Relaxed point defects in Sc2MnRh (Fm-3m)

Each is one defect in a periodic cell, named by the atoms that it adds and removes. Nearby atoms may have rearranged, and its site needn't be the most stable one. Unless it was free, the lattice is the bulk crystal's, which may come from another functional.

One interstitial H atom (HMn4Rh4Sc8, net moment 16.8 μB), relaxed in r2SCAN with the lattice free:
17
Lattice="0 0 -6.62 6.62 0 -6.62 0 -6.6372 -6.62" pbc="T T T"
Mn 3.313 -6.631 -16.468
Sc 4.983 -4.958 -14.827
Mn 0.003 -6.631 -13.158
Rh 3.313 -6.569 -13.158
Mn 3.313 -3.409 -13.158
Sc 1.644 -4.958 -11.489
Sc 4.983 -4.958 -11.489
Sc 4.926 -1.653 -11.546
H 0.003 -5.008 -9.848
Rh 3.313 -3.337 -9.848
Sc 1.644 -4.958 -8.207
Sc 1.701 -1.653 -8.15
Sc 4.926 -1.653 -8.15
Rh 0.003 -3.337 -6.538
Sc 1.701 -1.653 -4.926
Mn 0.003 -3.043 -3.228
Rh 0.004 -0.157 -3.228
